Relaxed point defects in SiC (P63mc)

Each is one defect in a periodic cell, named by the atoms that it adds and removes. Nearby atoms may have rearranged, and its site needn't be the most stable one. Unless it was free, the lattice is the bulk crystal's, which may come from another functional.

One interstitial N atom (C72NSi72, charge -2, atomic moments summing to 0.6 μB), relaxed in r2SCAN:
145
Lattice="9.237 0 0 4.6185 7.9995 0 0 0 20.1367" pbc="T T T"
Si 0.009 0.003 -0.001
Si 6.168 0.005 0.015
Si 4.623 2.667 0.012
Si 7.704 2.668 0.023
Si 3.09 5.335 0.015
Si 6.165 5.335 0.023
Si 9.235 5.329 0.009
C 10.784 2.816 1.771
C 7.833 7.929 1.771
C 13.811 7.974 1.84
C 6.185 0.002 1.898
C 4.614 2.662 1.888
C 7.713 2.665 1.901
C 6.166 5.347 1.901
C 9.24 5.332 1.893
C 3.096 5.353 1.899
Si 2.992 1.726 2.477
Si 6.162 1.788 2.517
Si 4.63 4.442 2.517
Si 7.7 4.446 2.521
Si 10.788 4.473 2.493
Si 9.269 7.105 2.493
Si 12.336 7.122 2.526
Si 9.335 1.793 2.577
Si 6.221 7.188 2.578
N 1.539 0.885 3.151
C 6.128 1.77 4.414
C 4.596 4.423 4.414
C 7.691 4.441 4.416
C 10.761 4.438 4.406
C 9.225 7.1 4.406
C 12.311 7.109 4.426
C 3.117 1.799 4.459
C 9.097 1.843 4.527
C 6.145 6.955 4.53
Si 1.47 0.849 4.933
Si 4.605 0.883 5.033
Si 3.067 3.547 5.033
Si 6.148 3.551 5.032
Si 10.77 6.219 5.03
Si 7.656 0.902 5.063
Si 9.206 3.565 5.064
Si 4.609 6.181 5.064
Si 7.689 6.192 5.065
C 1.528 0.885 6.928
C 4.615 0.882 6.945
C 3.07 3.558 6.945
C 6.155 3.555 6.944
C 10.773 6.222 6.941
C 7.678 0.879 6.966
C 9.235 3.571 6.965
C 4.599 6.213 6.966
C 7.709 6.216 6.965
Si 3.056 1.765 7.534
Si 9.236 1.77 7.539
Si 6.15 7.115 7.538
Si 6.146 1.772 7.561
Si 4.607 4.438 7.561
Si 7.694 4.443 7.567
Si 10.771 4.445 7.561
Si 9.235 7.107 7.561
Si 12.304 7.105 7.567
C 3.072 1.774 9.444
C 9.229 1.775 9.449
C 6.152 7.105 9.449
C 6.149 1.776 9.459
C 4.613 4.438 9.458
C 7.69 4.44 9.461
C 10.773 4.444 9.457
C 9.235 7.108 9.458
C 12.308 7.106 9.463
Si 4.606 2.659 10.07
Si 7.691 2.66 10.071
Si 10.768 2.659 10.064
Si 6.149 5.33 10.071
Si 9.23 5.328 10.073
Si 12.309 5.327 10.076
Si 7.688 7.995 10.064
Si 10.769 7.995 10.076
Si 13.85 7.995 10.067
C 4.61 2.66 11.962
C 7.691 2.66 11.963
C 10.77 2.661 11.959
C 6.15 5.329 11.963
C 9.231 5.328 11.964
C 12.311 5.328 11.967
C 7.691 7.995 11.959
C 10.771 7.995 11.966
C 13.849 7.994 11.961
Si 1.531 0.882 12.583
Si 4.609 0.881 12.585
Si 7.69 0.881 12.587
Si 3.07 3.547 12.585
Si 6.149 3.547 12.582
Si 9.229 3.547 12.584
Si 4.61 6.216 12.587
Si 7.689 6.216 12.584
Si 10.768 6.215 12.588
C 1.534 0.882 14.468
C 4.612 0.882 14.469
C 7.692 0.881 14.47
C 3.073 3.549 14.469
C 6.15 3.548 14.462
C 9.231 3.548 14.467
C 4.612 6.216 14.471
C 7.691 6.216 14.467
C 10.771 6.215 14.471
Si 3.072 1.77 15.105
Si 6.151 1.771 15.102
Si 9.23 1.768 15.105
Si 4.613 4.436 15.103
Si 7.687 4.434 15.097
Si 10.768 4.436 15.106
Si 6.15 7.103 15.106
Si 9.229 7.102 15.105
Si 12.308 7.102 15.111
C 3.074 1.77 16.987
C 6.155 1.772 16.982
C 9.231 1.768 16.988
C 4.616 4.437 16.983
C 7.687 4.433 16.973
C 10.768 4.436 16.99
C 6.151 7.103 16.988
C 9.23 7.1 16.989
C 12.309 7.101 16.997
Si 1.538 0.884 17.629
Si 4.623 0.887 17.618
Si 7.694 0.887 17.629
Si 3.083 3.553 17.619
Si 6.156 3.55 17.63
Si 9.224 3.551 17.617
Si 4.618 6.213 17.629
Si 7.692 6.206 17.617
Si 10.771 6.215 17.634
C 1.553 0.893 19.5
C 4.637 0.895 19.48
C 7.701 0.891 19.5
C 3.096 3.564 19.481
C 6.161 3.554 19.505
C 9.224 3.559 19.479
C 4.625 6.219 19.5
C 7.697 6.203 19.479
C 10.778 6.219 19.513
Si 10.781 2.704 20.108
Si 7.735 7.981 20.108

One interstitial N atom (C72NSi72, atomic moments summing to 0.5 μB), loosely relaxed in r2SCAN:
145
Lattice="9.237 0 0 4.6185 7.9995 0 0 0 20.1367" pbc="T T T"
C 3.132 0.043 1.833
C 0.025 0.025 1.863
C 6.185 0.031 1.871
C 1.56 2.689 1.883
C 4.649 2.693 1.871
C 7.719 2.691 1.881
C 3.096 5.355 1.876
C 6.182 5.36 1.863
C 9.257 5.358 1.883
Si 6.226 7.163 2.429
Si 3.115 1.81 2.496
Si 6.186 1.807 2.513
Si 9.259 1.801 2.507
Si 4.643 4.468 2.49
Si 7.718 4.471 2.507
Si 10.798 4.469 2.513
Si 9.271 7.144 2.496
Si 12.337 7.139 2.489
C 6.28 7.195 4.262
C 3.125 1.826 4.383
C 6.193 1.811 4.408
C 9.261 1.8 4.4
C 4.646 4.492 4.382
C 7.718 4.473 4.4
C 10.798 4.47 4.407
C 9.29 7.147 4.383
C 12.358 7.13 4.381
Si 4.756 6.317 4.818
Si 1.589 0.935 4.999
Si 4.652 0.923 5.027
Si 7.731 0.898 5.043
Si 3.111 3.598 5.035
Si 6.171 3.6 5.042
Si 9.254 3.579 5.034
Si 10.816 6.249 5.034
Si 7.75 6.264 4.998
N 5.139 6.551 6.432
C 4.636 0.915 6.931
C 7.702 0.875 6.949
C 1.589 0.965 6.904
C 3.042 3.524 6.93
C 6.136 3.589 6.949
C 9.218 3.559 6.926
C 7.771 6.249 6.902
C 10.714 6.227 6.93
C 4.209 6.001 7.275
Si 9.247 1.776 7.547
Si 7.688 4.475 7.547
Si 6.319 7.219 7.47
Si 3.089 1.794 7.558
Si 6.163 1.795 7.567
Si 10.752 4.444 7.552
Si 9.241 7.133 7.557
Si 4.545 4.293 7.679
Si 12.131 7.142 7.678
C 9.224 1.781 9.436
C 10.755 4.447 9.444
C 7.681 4.454 9.435
C 6.115 7.1 9.366
C 3.065 1.772 9.451
C 6.139 1.781 9.462
C 4.586 4.39 9.537
C 9.212 7.123 9.451
C 12.24 7.131 9.537
Si 6.107 0.016 10.127
Si 9.202 0.001 10.056
Si 4.595 2.635 10.127
Si 7.682 2.671 10.067
Si 10.759 2.665 10.071
Si 6.13 5.323 10.056
Si 9.215 5.339 10.071
Si 12.28 5.326 10.106
Si 7.662 7.993 10.063
C 6.136 5.338 11.949
C 13.837 7.998 11.949
C 6.121 0.008 11.997
C 4.596 2.649 11.997
C 7.681 2.67 11.955
C 10.758 2.667 11.959
C 9.217 5.336 11.959
C 12.29 5.331 11.984
C 7.667 7.995 11.954
Si 1.513 0.887 12.583
Si 4.584 0.881 12.613
Si 7.675 0.89 12.585
Si 3.055 3.551 12.6
Si 6.137 3.555 12.585
Si 9.218 3.557 12.583
Si 4.596 6.222 12.585
Si 7.672 6.219 12.583
Si 10.75 6.221 12.6
C 1.522 0.89 14.47
C 4.594 0.886 14.488
C 7.684 0.891 14.469
C 3.06 3.555 14.481
C 6.143 3.559 14.469
C 9.222 3.558 14.469
C 4.602 6.224 14.471
C 7.681 6.223 14.47
C 10.758 6.222 14.481
Si 3.058 1.778 15.109
Si 6.141 1.778 15.097
Si 9.221 1.779 15.1
Si 4.601 4.444 15.102
Si 7.682 4.444 15.1
Si 10.759 4.444 15.108
Si 6.141 7.111 15.1
Si 9.218 7.108 15.109
Si 12.298 7.111 15.102
C 3.067 1.781 16.995
C 6.151 1.782 16.984
C 9.228 1.782 16.99
C 4.609 4.447 16.993
C 7.689 4.447 16.99
C 10.765 4.446 16.998
C 6.148 7.114 16.992
C 9.227 7.112 16.995
C 12.306 7.114 16.993
Si 1.533 0.896 17.614
Si 4.617 0.898 17.606
Si 7.692 0.898 17.611
Si 3.073 3.561 17.617
Si 6.155 3.561 17.611
Si 9.231 3.562 17.619
Si 4.612 6.228 17.615
Si 7.693 6.227 17.614
Si 10.77 6.228 17.617
C 1.548 0.904 19.497
C 4.635 0.909 19.483
C 7.705 0.905 19.495
C 3.087 3.568 19.503
C 6.167 3.569 19.495
C 9.244 3.569 19.506
C 4.624 6.235 19.5
C 7.706 6.238 19.497
C 10.783 6.237 19.503
Si 3.105 0.026 20.103
Si 6.17 0.022 20.121
Si 9.247 0.02 20.118
Si 1.551 2.683 20.13
Si 4.634 2.683 20.121
Si 7.708 2.684 20.128
Si 3.088 5.349 20.127
Si 6.171 5.348 20.118
Si 9.247 5.351 20.129

One interstitial N atom (C152NSi152, charge +1), relaxed in r2SCAN:
305
Lattice="10.7765 7.9995 0 -1.5395 13.3324 0 3.079 0 20.1367" pbc="T T T"
Si 0.001 5.332 0.001
Si 3.079 5.333 -0.001
Si 1.539 7.998 -0.001
Si 4.617 8 -0.001
Si 6.157 10.667 0
Si 9.237 10.667 0
Si 7.7 13.332 -0.001
C 1.57 13.352 1.849
C 1.544 2.669 1.887
C 0.004 5.336 1.892
C 3.083 5.337 1.888
C 6.163 5.339 1.886
C 1.54 8.003 1.889
C 4.619 8.005 1.889
C 7.697 8.005 1.883
C 10.781 8.004 1.872
C 0.005 10.67 1.872
C 3.081 10.671 1.886
C 6.162 10.668 1.89
C 9.241 10.667 1.891
C 4.632 13.339 1.88
C 7.705 13.334 1.888
C 3.092 16.008 1.879
C 6.166 16.003 1.885
C 9.241 15.999 1.885
C 7.7 18.668 1.88
Si 0.039 12.468 2.44
Si 1.544 4.448 2.514
Si 4.625 4.451 2.51
Si 0.004 7.115 2.517
Si 3.08 7.114 2.513
Si 6.158 7.116 2.511
Si 9.234 7.116 2.49
Si 1.542 9.781 2.509
Si 4.621 9.782 2.514
Si 7.702 9.78 2.517
Si 10.781 9.779 2.51
Si 6.167 12.448 2.512
Si 9.243 12.446 2.516
Si 3.097 12.454 2.498
Si 1.556 15.123 2.498
Si 4.628 15.116 2.508
Si 7.702 15.112 2.512
Si 6.161 17.78 2.509
Si 9.24 17.777 2.493
C 0.09 12.497 4.297
C 1.54 4.45 4.405
C 4.626 4.456 4.4
C -0.002 7.128 4.411
C 3.077 7.118 4.403
C 6.162 7.117 4.4
C 9.247 7.106 4.391
C 1.538 9.783 4.405
C 4.622 9.78 4.404
C 7.709 9.772 4.411
C 10.78 9.775 4.407
C 6.174 12.446 4.401
C 9.244 12.446 4.407
C 3.109 12.456 4.387
C 1.564 15.132 4.387
C 4.631 15.118 4.398
C 7.706 15.119 4.403
C 6.16 17.78 4.405
C 9.239 17.805 4.398
Si 9.333 19.628 4.817
Si 1.57 0.92 5.002
Si 3.089 3.571 5.027
Si 1.536 6.229 5.033
Si 4.616 6.231 5.031
Si 7.692 6.22 5.028
Si -0.009 8.91 5.043
Si 3.079 8.894 5.035
Si 6.161 8.892 5.036
Si 9.247 8.874 5.043
Si 1.581 11.566 5.001
Si 4.637 11.559 5.028
Si 7.708 11.552 5.035
Si 10.781 11.555 5.037
Si 3.095 14.231 5.024
Si 6.165 14.224 5.03
Si 9.24 14.225 5.036
Si 4.619 16.892 5.033
Si 7.698 16.896 5.03
N 9.689 19.862 6.497
C 1.592 0.951 6.906
C 3.081 3.579 6.923
C 1.524 6.222 6.93
C 4.581 6.227 6.928
C 7.59 6.197 6.928
C 3.064 8.891 6.93
C 6.148 8.887 6.933
C 9.23 8.851 6.948
C 4.644 11.547 6.925
C 7.705 11.546 6.932
C 10.772 11.538 6.931
C 1.626 11.56 6.905
C 3.09 14.224 6.922
C 6.148 14.201 6.928
C 9.232 14.213 6.934
C 7.639 16.835 6.932
C 4.596 16.878 6.929
C 10.748 16.901 6.951
C 8.794 19.3 7.299
Si 0.201 12.547 7.497
Si 3.114 1.818 7.552
Si 1.53 4.44 7.556
Si 4.608 4.453 7.557
Si 3.054 7.114 7.56
Si 6.088 7.116 7.565
Si 1.533 9.786 7.561
Si 4.609 9.775 7.558
Si 7.685 9.777 7.566
Si 10.782 9.759 7.559
Si 3.133 12.449 7.552
Si 6.166 12.429 7.559
Si 9.239 12.431 7.563
Si 4.617 15.104 7.556
Si 7.676 15.06 7.566
Si 10.77 15.095 7.568
Si 6.112 17.754 7.569
Si 8.984 7.146 7.681
Si 9.169 17.555 7.707
C 3.074 1.773 9.437
C 1.532 4.435 9.443
C 4.606 4.439 9.444
C 3.06 7.106 9.446
C 1.528 9.774 9.443
C 4.606 9.771 9.445
C 10.771 9.764 9.441
C 3.076 12.438 9.438
C 6.148 12.432 9.446
C 9.23 12.431 9.449
C 4.61 15.103 9.443
C 10.743 20.417 9.374
C 6.13 7.107 9.453
C 9.178 7.106 9.529
C 7.684 9.77 9.454
C 7.683 15.088 9.454
C 10.765 15.095 9.456
C 9.21 17.715 9.548
C 6.139 17.765 9.452
Si 1.533 2.66 10.071
Si 4.611 2.661 10.075
Si 3.067 5.327 10.075
Si 6.136 5.327 10.082
Si 1.526 7.992 10.078
Si 4.593 7.996 10.082
Si 7.644 8.009 10.121
Si 10.757 7.993 10.065
Si 3.071 10.661 10.074
Si 6.143 10.659 10.08
Si 9.229 10.656 10.076
Si 1.532 13.325 10.056
Si 4.612 13.327 10.075
Si 7.686 13.311 10.081
Si 10.769 13.315 10.08
Si 9.222 15.939 10.13
Si 6.145 15.983 10.083
Si 7.661 18.639 10.121
Si 10.765 18.644 10.072
C 1.523 13.32 11.942
C 1.531 2.657 11.956
C 4.608 2.66 11.958
C 3.067 5.327 11.96
C 6.145 5.326 11.965
C 1.526 7.995 11.962
C 4.603 7.994 11.965
C 7.674 7.997 11.99
C 10.77 7.986 11.951
C 3.069 10.66 11.958
C 6.147 10.657 11.964
C 9.23 10.654 11.96
C 4.609 13.323 11.958
C 7.688 13.318 11.965
C 10.768 13.321 11.965
C 6.147 15.99 11.966
C 9.225 15.973 11.995
C 7.679 18.653 11.989
C 10.765 18.662 11.955
Si 3.069 3.549 12.587
Si 6.146 3.547 12.591
Si 1.529 6.214 12.59
Si 4.604 6.215 12.591
Si 7.677 6.214 12.606
Si 3.066 8.882 12.591
Si 6.136 8.885 12.604
Si 9.228 8.88 12.592
Si 12.306 8.881 12.583
Si 1.53 11.546 12.585
Si 4.608 11.547 12.589
Si 7.688 11.542 12.592
Si 10.769 11.544 12.59
Si 3.068 14.213 12.578
Si 6.148 14.21 12.589
Si 9.227 14.198 12.606
Si 7.683 16.871 12.607
Si 10.766 16.879 12.594
Si 9.226 19.545 12.592
C 3.071 3.55 14.471
C 6.149 3.549 14.474
C 1.531 6.216 14.474
C 4.609 6.216 14.475
C 7.686 6.216 14.485
C 3.07 8.883 14.474
C 6.147 8.884 14.483
C 9.231 8.88 14.475
C 12.309 8.881 14.468
C 4.611 11.549 14.472
C 7.691 11.545 14.475
C 10.77 11.546 14.474
C 1.532 11.55 14.47
C 3.068 14.214 14.464
C 6.151 14.214 14.472
C 9.231 14.209 14.484
C 7.688 16.879 14.484
C 10.769 16.883 14.476
C 9.23 19.549 14.474
Si 3.072 1.772 15.101
Si 4.61 4.438 15.106
Si 7.687 4.437 15.111
Si 3.07 7.105 15.106
Si 6.146 7.105 15.113
Si 9.229 7.104 15.109
Si 1.533 9.773 15.105
Si 4.609 9.772 15.108
Si 7.691 9.77 15.109
Si 10.771 9.77 15.105
Si 3.072 12.439 15.101
Si 6.152 12.436 15.103
Si 9.231 12.432 15.11
Si 12.309 12.437 15.105
Si 4.61 15.103 15.1
Si 7.69 15.1 15.109
Si 10.77 15.103 15.108
Si 9.229 17.771 15.108
Si 10.77 20.438 15.105
C 3.074 1.774 16.993
C 4.613 4.439 16.997
C 7.693 4.44 17
C 3.074 7.106 16.997
C 6.151 7.106 17.002
C 9.232 7.106 16.999
C 1.536 9.774 16.995
C 4.613 9.773 16.997
C 7.693 9.772 17
C 10.771 9.773 16.996
C 3.075 12.44 16.992
C 6.156 12.44 16.993
C 9.233 12.437 17
C 12.311 12.439 16.997
C 4.615 15.107 16.99
C 7.697 15.107 16.996
C 10.774 15.107 16.998
C 9.234 17.774 16.997
C 10.772 20.44 16.996
Si 3.075 3.552 17.622
Si 6.154 3.551 17.621
Si 4.613 6.217 17.624
Si 7.693 6.218 17.624
Si 10.773 6.22 17.621
Si 3.075 8.884 17.619
Si 6.153 8.885 17.624
Si 9.232 8.885 17.623
Si 12.312 8.887 17.618
Si 1.536 11.553 17.617
Si 4.616 11.552 17.615
Si 7.694 11.551 17.622
Si 10.773 11.551 17.623
Si 3.076 14.22 17.614
Si 6.158 14.22 17.613
Si 9.236 14.218 17.621
Si 12.313 14.217 17.622
Si 7.696 16.885 17.62
Si 10.774 16.885 17.62
C 3.079 3.554 19.51
C 6.158 3.555 19.508
C 4.617 6.22 19.511
C 7.696 6.222 19.511
C 10.777 6.223 19.507
C 3.078 8.885 19.505
C 6.155 8.888 19.511
C 9.234 8.889 19.51
C 12.313 8.89 19.505
C 4.619 11.556 19.5
C 7.697 11.555 19.509
C 10.776 11.553 19.511
C 3.08 14.223 19.5
C 6.167 14.227 19.495
C 9.242 14.222 19.507
C 12.317 14.219 19.51
C 7.702 16.89 19.506
C 10.778 16.887 19.506
C 12.316 19.555 19.503
Si 3.079 0.004 20.121
Si 4.62 2.667 20.132
Si 9.238 5.335 20.133
Si 10.774 8.001 20.13
Si 3.081 10.664 20.121
Si 6.157 10.667 20.132
Si 4.631 13.341 20.109
Si 7.703 13.335 20.128
Si 6.164 16.003 20.128
Si 9.24 16 20.132
Si 12.317 15.997 20.131
Si 10.777 18.665 20.127

One interstitial N atom (C152NSi152, charge +2, atomic moments summing to 0.7 μB), loosely relaxed in r2SCAN:
305
Lattice="10.7765 7.9995 0 -1.5395 13.3324 0 3.079 0 20.1367" pbc="T T T"
Si 0 5.331 -0.001
Si 3.079 5.331 -0.002
Si 4.619 13.331 -0.002
Si 7.698 13.33 -0.001
C 1.54 2.661 1.886
C 0 5.327 1.888
C 3.079 5.328 1.888
C 6.158 5.329 1.885
C 1.539 7.993 1.886
C 4.617 7.995 1.886
C 7.696 7.994 1.881
C 10.776 7.992 1.882
C -0.001 10.656 1.879
C 3.078 10.661 1.886
C 6.154 10.663 1.882
C 9.236 10.66 1.886
C 1.541 13.327 1.882
C 4.619 13.328 1.886
C 7.698 13.326 1.889
C 3.084 15.997 1.882
C 6.159 15.993 1.886
C 9.237 15.992 1.885
C 7.696 18.656 1.879
Si 1.54 4.44 2.507
Si 4.619 4.44 2.508
Si 0 7.106 2.508
Si 3.078 7.106 2.509
Si 6.156 7.106 2.506
Si 9.235 7.098 2.492
Si 1.54 9.77 2.505
Si 4.617 9.772 2.508
Si 7.691 9.774 2.495
Si 10.777 9.771 2.497
Si 0.002 12.431 2.492
Si 3.081 12.439 2.506
Si 6.157 12.439 2.508
Si 9.238 12.439 2.507
Si 1.547 15.107 2.495
Si 4.621 15.105 2.508
Si 7.698 15.104 2.509
Si 6.157 17.769 2.505
Si 9.237 17.769 2.503
C 1.539 4.437 4.404
C 4.619 4.438 4.399
C 0 7.103 4.4
C 3.079 7.102 4.4
C 6.156 7.105 4.398
C 9.233 7.089 4.381
C 1.541 9.765 4.395
C 4.618 9.771 4.4
C 7.687 9.775 4.385
C 10.777 9.762 4.403
C 0.005 12.422 4.38
C 3.081 12.438 4.397
C 6.158 12.437 4.4
C 9.238 12.436 4.405
C 1.551 15.108 4.384
C 4.62 15.102 4.4
C 7.699 15.101 4.401
C 6.156 17.765 4.395
C 9.237 17.765 4.394
Si 1.57 0.862 4.967
Si 3.082 3.55 5.022
Si 1.54 6.218 5.028
Si 4.618 6.215 5.026
Si 7.689 6.206 5.015
Si 0.002 8.88 5.023
Si 3.08 8.88 5.024
Si 6.154 8.882 5.025
Si 9.208 8.862 4.969
Si 1.549 11.539 5.015
Si 4.619 11.549 5.027
Si 7.695 11.55 5.023
Si 10.777 11.554 5.012
Si 3.084 14.214 5.025
Si 6.159 14.215 5.027
Si 9.238 14.218 5.028
Si 4.617 16.879 5.025
Si 7.697 16.879 5.023
Si 9.238 19.54 5.01
C 1.584 0.844 6.862
C 3.08 3.55 6.925
C 1.538 6.211 6.927
C 4.62 6.216 6.924
C 7.686 6.201 6.912
C 9.194 8.844 6.865
C 3.085 8.878 6.921
C 6.163 8.886 6.928
C 1.552 11.533 6.912
C 4.619 11.551 6.925
C 7.697 11.55 6.926
C 3.074 14.216 6.928
C 6.157 14.216 6.925
C 9.241 14.21 6.928
C 4.614 16.877 6.922
C 7.697 16.879 6.921
C 10.779 16.879 6.922
C 9.238 19.54 6.912
C 10.777 11.517 6.953
Si 10.778 9.681 7.237
Si 3.081 1.781 7.54
Si 1.553 4.44 7.548
Si 4.624 4.442 7.547
Si 3.084 7.106 7.546
Si 6.157 7.106 7.545
Si 9.221 7.066 7.517
Si 1.548 9.759 7.541
Si 4.619 9.774 7.545
Si 7.695 9.781 7.541
Si 0.017 12.399 7.516
Si 3.079 12.437 7.545
Si 6.152 12.443 7.548
Si 9.224 12.439 7.548
Si 4.616 15.103 7.547
Si 7.694 15.105 7.546
Si 10.778 15.106 7.549
Si 6.151 17.759 7.541
Si 9.238 17.759 7.542
N 10.783 9.228 9.017
C 3.054 1.789 9.447
C 4.621 4.45 9.439
C 1.561 4.52 9.444
C 9.201 7.05 9.418
C 3.094 7.131 9.437
C 6.165 7.119 9.436
C 1.557 9.762 9.432
C 4.622 9.784 9.436
C 7.72 9.788 9.447
C 0.037 12.382 9.417
C 3.072 12.448 9.436
C 6.153 12.45 9.441
C 9.216 12.518 9.445
C 4.61 15.106 9.438
C 7.686 15.13 9.437
C 10.779 15.126 9.44
C 6.141 17.762 9.432
C 9.236 17.767 9.434
C 10.773 10.252 9.78
Si 4.634 2.675 10.075
Si 6.161 5.339 10.071
Si 3.119 5.382 10.081
Si 10.776 7.717 10.064
Si 1.55 8 10.073
Si 4.629 8.013 10.071
Si 7.697 7.997 10.078
Si 3.08 10.669 10.069
Si 6.139 10.677 10.075
Si 1.539 13.328 10.077
Si 4.608 13.334 10.073
Si 7.656 13.38 10.082
Si 10.777 13.378 10.088
Si 6.142 15.999 10.073
Si 9.233 15.999 10.072
Si 7.675 18.611 10.068
Si 10.798 18.609 10.068
Si 1.727 2.849 10.203
Si 9.046 10.847 10.205
C 10.776 8.026 11.903
C 1.563 2.702 12.032
C 4.62 2.675 11.961
C 3.089 5.349 11.965
C 6.16 5.341 11.956
C 1.542 8.005 11.957
C 4.623 8.01 11.956
C 7.698 8.005 11.955
C 3.077 10.671 11.954
C 6.154 10.676 11.962
C 9.211 10.702 12.033
C 1.537 13.337 11.954
C 4.613 13.339 11.958
C 7.686 13.348 11.966
C 10.776 13.346 11.966
C 6.154 16.006 11.957
C 9.235 16.003 11.957
C 7.695 18.665 11.951
C 10.778 18.664 11.951
Si 3.118 3.588 12.635
Si 6.162 3.566 12.593
Si 1.545 6.236 12.598
Si 4.628 6.238 12.596
Si 7.696 6.224 12.59
Si 3.081 8.894 12.589
Si 6.155 8.896 12.593
Si 9.222 8.894 12.587
Si 12.328 8.893 12.587
Si 1.54 11.554 12.588
Si 4.609 11.562 12.592
Si 7.655 11.588 12.636
Si 10.775 11.591 12.631
Si 3.079 14.227 12.592
Si 6.145 14.234 12.597
Si 9.229 14.234 12.599
Si 7.695 16.887 12.592
Si 10.776 16.886 12.591
Si 9.236 19.543 12.584
C 3.087 3.568 14.498
C 6.158 3.562 14.474
C 1.54 6.227 14.477
C 4.622 6.229 14.476
C 7.698 6.227 14.47
C 3.079 8.893 14.471
C 6.159 8.894 14.472
C 9.24 8.893 14.465
C 12.31 8.892 14.464
C 1.537 11.558 14.468
C 4.614 11.56 14.473
C 7.687 11.567 14.499
C 10.775 11.567 14.494
C 3.075 14.227 14.472
C 6.152 14.228 14.477
C 9.234 14.226 14.477
C 7.696 16.892 14.471
C 10.776 16.891 14.471
C 9.236 19.564 14.46
Si 3.079 1.781 15.111
Si 7.698 4.448 15.109
Si 4.628 4.455 15.122
Si 3.081 7.117 15.111
Si 6.159 7.116 15.11
Si 9.234 7.114 15.106
Si 1.539 9.779 15.106
Si 4.617 9.782 15.109
Si 7.695 9.781 15.111
Si 10.775 9.782 15.111
Si 3.075 12.447 15.108
Si 6.144 12.454 15.122
Si 9.232 12.455 15.124
Si 12.318 12.455 15.124
Si 4.614 15.117 15.111
Si 7.693 15.115 15.112
Si 10.775 15.115 15.111
Si 9.236 17.779 15.102
Si 10.777 20.446 15.104
C 3.076 1.778 16.997
C 4.621 4.447 17.005
C 7.697 4.446 16.997
C 3.079 7.111 16.999
C 6.158 7.113 16.998
C 9.236 7.112 16.993
C 1.539 9.778 16.994
C 4.618 9.778 16.997
C 7.697 9.778 16.997
C 10.775 9.778 16.997
C 3.076 12.445 16.995
C 6.153 12.447 17.005
C 9.235 12.446 17.006
C 12.316 12.446 17.006
C 4.615 15.113 16.999
C 7.696 15.112 16.999
C 10.776 15.111 16.999
C 9.237 17.779 16.991
C 10.774 20.444 16.992
Si 3.08 3.556 17.627
Si 6.159 3.557 17.627
Si 4.619 6.225 17.627
Si 7.697 6.223 17.623
Si 10.775 6.223 17.62
Si 3.078 8.889 17.622
Si 6.157 8.889 17.624
Si 9.236 8.889 17.623
Si 12.314 8.888 17.622
Si 1.538 11.555 17.62
Si 4.615 11.555 17.625
Si 7.694 11.556 17.626
Si 10.776 11.556 17.627
Si 3.077 14.222 17.623
Si 6.156 14.225 17.626
Si 9.236 14.224 17.628
Si 12.316 14.224 17.628
Si 7.698 16.89 17.622
Si 10.776 16.889 17.621
C 3.079 3.553 19.51
C 6.159 3.553 19.511
C 4.618 6.22 19.511
C 7.696 6.22 19.509
C 10.775 6.22 19.505
C 3.078 8.885 19.507
C 6.157 8.887 19.509
C 9.235 8.886 19.507
C 12.314 8.886 19.507
C 4.617 11.552 19.508
C 7.695 11.553 19.509
C 10.776 11.552 19.51
C 3.078 14.219 19.507
C 6.158 14.22 19.51
C 9.237 14.219 19.511
C 12.316 14.219 19.511
C 7.699 16.887 19.507
C 10.776 16.885 19.506
C 12.314 19.552 19.505
Si 4.619 2.664 20.132
Si 9.236 5.331 20.133
Si 4.618 7.997 20.134
Si 7.696 7.997 20.134
Si 10.774 7.997 20.13
Si 3.078 10.662 20.129
Si 6.157 10.664 20.134
Si 9.234 10.664 20.132
Si 12.316 10.663 20.132
Si 1.539 13.33 20.129
Si 4.619 13.33 20.131
Si 6.161 15.998 20.132
Si 9.237 15.997 20.134
Si 12.315 15.996 20.133
Si 10.775 18.661 20.128
